Relaxed structures: R-3m MgCN2(01-12) on P63/mmc WSe2(0001)

4 cells of MgCN2(01-12) on 7 of WSe2(0001), with [2-1-10] along [11-20]; the film is strained by +4.7% and −4.0% in the plane and +0.6% along its normal. The learned potential PET-MAD placed the film on the substrate, for up to three pairs of terminations. DFT then relaxed up to 6 Å on each side of the interface, with the rest of the substrate held and the rest of the film rigid, and the same atoms of each slab alone.

The strained slab of R-3m MgCN2(01-12) alone (28 C, 28 Mg and 56 N atoms), relaxed in r2SCAN+rVV10:
112
Lattice="3.2993 0 0 -1.6497 20.001 0 0 0 30.24" pbc="T T F"
N 0.321 1.961 6.858
N 0.733 6.961 6.859
N 1.146 11.961 6.859
N 1.559 16.962 6.859
C 0.116 0.82 7.22
C 0.528 5.821 7.22
C 0.941 10.821 7.22
C 1.353 15.821 7.22
Mg 1.968 3.241 7.344
Mg 2.38 8.242 7.345
Mg -0.507 13.242 7.344
Mg -0.094 18.242 7.345
N 0.318 4.662 7.608
N 0.731 9.662 7.608
N 1.143 14.662 7.608
N 1.556 19.663 7.608
N 1.976 2.984 9.444
N 2.388 7.984 9.444
N -0.499 12.985 9.444
N -0.086 17.985 9.444
Mg 0.315 4.368 9.84
Mg 0.727 9.368 9.84
Mg 1.14 14.368 9.84
Mg 1.553 19.369 9.84
C 1.759 1.869 9.892
C 2.171 6.869 9.892
C -0.716 11.869 9.892
C -0.303 16.869 9.892
N 1.541 0.75 10.338
N 1.953 5.75 10.338
N 2.365 10.751 10.338
N -0.522 15.751 10.338
N 0.307 3.928 11.961
N 0.719 8.929 11.961
N 1.132 13.929 11.961
N 1.544 18.929 11.961
Mg 1.567 0.347 12.492
C 0.124 2.849 12.493
Mg 1.98 5.348 12.492
C 0.537 7.849 12.493
Mg 2.392 10.348 12.492
C 0.949 12.849 12.493
Mg -0.495 15.348 12.492
C 1.362 17.849 12.493
N -0.056 1.769 13.026
N 0.357 6.769 13.026
N 0.769 11.769 13.026
N 1.181 16.77 13.026
N 2.041 4.954 14.587
N 2.453 9.954 14.587
N -0.434 14.954 14.587
N -0.021 19.954 14.587
Mg 0.002 1.372 15.117
C 1.859 3.874 15.119
Mg 0.415 6.373 15.117
C 2.271 8.874 15.119
Mg 0.827 11.373 15.117
C -0.616 13.874 15.119
Mg 1.239 16.373 15.117
C -0.204 18.875 15.119
N 1.678 2.794 15.652
N 2.091 7.794 15.652
N -0.796 12.794 15.652
N -0.384 17.795 15.652
N 0.063 0.978 17.212
N 0.476 5.979 17.212
N 0.888 10.979 17.212
N 1.301 15.979 17.212
Mg 1.736 2.398 17.743
C 0.293 4.899 17.745
Mg 2.149 7.398 17.743
C 0.706 9.899 17.745
Mg -0.738 12.398 17.743
C 1.118 14.899 17.745
Mg -0.326 17.398 17.743
C 1.531 19.9 17.745
N 0.113 3.819 18.278
N 0.526 8.819 18.278
N 0.938 13.82 18.278
N 1.35 18.82 18.278
N 1.765 1.979 19.888
N 2.177 6.979 19.888
N -0.71 11.979 19.888
N -0.297 16.98 19.888
C 1.549 0.864 20.337
C 1.961 5.864 20.337
C 2.373 10.864 20.337
C -0.513 15.865 20.337
Mg 0.104 3.369 20.398
Mg 0.516 8.369 20.398
Mg 0.929 13.369 20.398
Mg 1.341 18.37 20.398
N 1.746 4.754 20.791
N 2.159 9.754 20.791
N -0.728 14.755 20.791
N -0.316 19.755 20.791
N 0.099 3.071 22.619
N 0.511 8.071 22.619
N 0.924 13.071 22.619
N 1.336 18.071 22.619
Mg 1.751 4.493 22.904
Mg 2.164 9.493 22.904
Mg -0.723 14.493 22.904
Mg -0.311 19.494 22.904
C -0.11 1.915 23.013
C 0.303 6.915 23.013
C 0.715 11.915 23.013
C 1.128 16.916 23.013
N 2.987 0.776 23.369
N 0.1 5.776 23.369
N 0.513 10.777 23.369
N 0.925 15.777 23.369
